Computed properties of SrCaMg4Al4N8 (P1)

SrCaMg4Al4N8 was built from CaMg2Al2N4 (Cm; itself a constructed crystal) by replacing 50% of the Ca by Sr in an ordered pattern.

Method
Structure relaxed by HSE06 in the program VASP. Relaxed separately: r2SCAN (VASP) and the machine-learned potential PET-OMAD-S.

Computing times, on virtual CPUs of a shared Intel Xeon server
Method | k-points | One run
HSE06 (VASP) | 2×2×2 | 5.3 min on 4 CPUs
r2SCAN (VASP) | 4×4×4 | 5 min on 2 CPUs
MS2 (VASP) | 4×4×4 | 7.5 min on 2 CPUs
v2-sregTM (VASP) | 4×4×4 | 8.3 min on 1 CPU
DD-RSH-CAM (VASP) | 2×2×2 | 5.5 min on 4 CPUs
PET-OMAD-S | n/a | under 1 s on 1 CPU
One run is the wall time to compute the 18-atom cell from scratch, at fixed geometry with those k-points, plus any analysis of its bands, orbitals and charges, which differs between methods. One run of DD-RSH-CAM (VASP) leaves out the run for its permittivity. Semilocal runs correct the energies, forces and stresses of HSE06 (VASP) for a coarse k-mesh, and a single run's time leaves them out.

Optical values are for the mean permittivity over polarisations, from direct transitions, broadened by 0.1 eV or more, and lack excitons, local fields and phonons. They have a k-mesh of their own (6×6×6), which can leave them a few per cent off. For HSE06 they come from its own bands, often on a coarser mesh. The onset of absorption is not the band gap. In tests on known crystals, it was typically 23% too low in PBEsol and 8% too low in r2SCAN, but 9% too high with the hybrid HSE06. In tests on transparent crystals, the index at 589 nm was typically 11% too high in PBEsol and 6% too high in r2SCAN, and 3 or 4% off with the hybrid HSE06. The HSE06 k-mesh is coarse, which can put its gap about 0.1 eV off.

Structure
The crystal is triclinic (P1). Its primitive cell in POSCAR format:
SrCaMg4Al4N8
1.0
5.7642 -1.6404 -0.0566
0.0945 1.6403 5.7522
-0.0021 -6.5686 0.0021
N Mg Al Sr Ca
8 4 4 1 1
Direct
0.1079 0.3058 0.7972
0.1085 0.3012 0.3008
0.3459 0.7939 0.1128
0.3424 0.7966 0.6123
0.6366 0.109 0.866
0.6387 0.1082 0.3696
0.7624 0.57 0.2022
0.7617 0.5713 0.7018
0.4281 0.1587 0.6815
0.4301 0.1561 0.1825
0.1507 0.5039 0.0905
0.1492 0.508 0.5875
0.7913 0.3949 0.9008
0.7919 0.3953 0.4008
0.5196 0.7915 0.3196
0.5199 0.7921 0.8162
0.9807 0.9629 0.9962
0.9818 0.9931 0.5029

Properties
Property | HSE06 | r2SCAN | PET-OMAD-S
Band gap (eV) | 3.59 | 2.99 | n/a
Formation energy (eV/atom) | −1.161 | −1.317 | −1.166
Volume per atom (Å³) | 12.10 | 12.12 | 12.16
Onset of strong absorption (10 per μm), in eV | 4.65 | 3.97 | n/a
Reflectance at 589 nm (%) | 13.2 | 15.2 | n/a
Refractive index at 589 nm | 2.14 | 2.27 | n/a

In HSE06 the gap is indirect.

Stability
At 0 K, PET-OMAD-S finds no imaginary vibration at the zone centre.